Relaxed surfaces of NiCu2 (P-3m1)

Miller indices refer to the conventional cell with roughly a = 2.5 Å, c = 6.2 Å. A slab's termination, or an adsorbate's site, needn't be the most stable one. Unless it was free, the lattice is the bulk crystal's, which may come from another functional.

A (0001) slab (4 Cu and 2 Ni atoms), relaxed in RPBE:
6
Lattice="2.5587 0 0 -1.2793 2.2159 0 0 0 24.5887" pbc="T T F"
Cu 1.279 0.739 7.079
Ni 0 0 9.146
Cu 0 1.477 11.226
Cu 1.279 0.739 13.363
Ni 0 0 15.443
Cu 0 1.477 17.509

A (0001) slab with O added as an adsorbate (16 Cu, 8 Ni and 1 O atoms, net moment 0.2 μB), relaxed in RPBE with the first 16 atoms held:
25
Lattice="5.1173 0 0 -2.5587 4.4317 0 0 0 24.5887" pbc="T T F"
Cu 1.279 0.739 5.829
Cu 3.838 0.739 5.829
Cu 0 2.954 5.829
Cu 2.559 2.954 5.829
Ni 0 0 7.896
Ni 2.559 0 7.896
Ni -1.279 2.216 7.896
Ni 1.279 2.216 7.896
Cu 0 1.477 9.976
Cu 2.559 1.477 9.976
Cu -1.279 3.693 9.976
Cu 1.279 3.693 9.976
Cu 1.279 0.739 12.113
Cu 3.838 0.739 12.113
Cu 0 2.954 12.113
Cu 2.559 2.954 12.113
Ni 0.014 0.008 14.169
Ni 2.54 0.009 14.169
Ni 1.278 2.195 14.169
Ni 3.836 2.215 14.269
Cu 1.275 3.69 16.146
Cu -0.028 1.488 16.322
Cu 2.579 1.489 16.323
Cu -1.284 3.664 16.322
O 1.275 0.736 17.484

A (0001) slab with O added as an adsorbate (16 Cu, 8 Ni and 1 O atoms, net moment 0.3 μB), relaxed in RPBE with the first 16 atoms held:
25
Lattice="5.1173 0 0 -2.5587 4.4317 0 0 0 24.5887" pbc="T T F"
Cu 1.279 0.739 5.829
Cu 3.838 0.739 5.829
Cu 0 2.954 5.829
Cu 2.559 2.954 5.829
Ni 0 0 7.896
Ni 2.559 0 7.896
Ni -1.279 2.216 7.896
Ni 1.279 2.216 7.896
Cu 0 1.477 9.976
Cu 2.559 1.477 9.976
Cu -1.279 3.693 9.976
Cu 1.279 3.693 9.976
Cu 1.279 0.739 12.113
Cu 3.838 0.739 12.113
Cu 0 2.954 12.113
Cu 2.559 2.954 12.113
Ni 0.018 0.01 14.195
Ni 2.541 0.01 14.195
Ni -1.279 2.216 14.164
Ni 1.279 2.195 14.195
Cu 1.279 3.693 16.18
Cu 0.019 1.466 16.321
Cu 2.539 1.466 16.321
Cu -1.279 3.715 16.321
O -1.279 2.216 17.502
